Mg3Cu3As4 (P-43m)

The formula and the starting structure were drawn at random, so another structure may well be more stable.

We optimised the atoms and lattice with plane-wave PBE in VASP, keeping the symmetry. For comparison we relaxed it with the machine-learned potential PET-OMAD-S.

Computing times, on virtual CPUs of a shared server
Method | k-points | One run
PBE (VASP) | 6×6×6 | 1.6 min on 1 CPU
PET-OMAD-S | n/a | under 1 s on 1 CPU
One run is the wall time to compute the 10-atom cell from scratch, at fixed geometry with those k-points, plus any analysis of its bands, orbitals and charges, which differs between methods.

The density of states is a broadened average over interpolated bands, and can be 20% or more from the value at the Fermi level itself.

The crystal is cubic (P-43m). Its primitive cell in POSCAR format:
Mg3Cu3As4
1.0
5.8869 0 0
0 5.8869 0
0 0 5.8869
Mg Cu As
3 3 4
Direct
0.5 0 0
0 0 0.5
0 0.5 0
0 0.5 0.5
0.5 0 0.5
0.5 0.5 0
0.7159 0.2841 0.7159
0.2841 0.7159 0.7159
0.2841 0.2841 0.2841
0.7159 0.7159 0.2841

At 0 K, PET-OMAD-S finds a vibration that is very soft or unstable.

Property | Method and value
Formation energy (eV/atom) | PBE gives −0.161, PET-OMAD-S gives −0.125
Volume per atom (Å³) | PBE gives 20.40, PET-OMAD-S gives 19.59
Bulk modulus (GPa) | PET-OMAD-S gives 69
Density of states at E_F (states/eV per atom) | PBE gives 0.50

It has no band gap in PBE.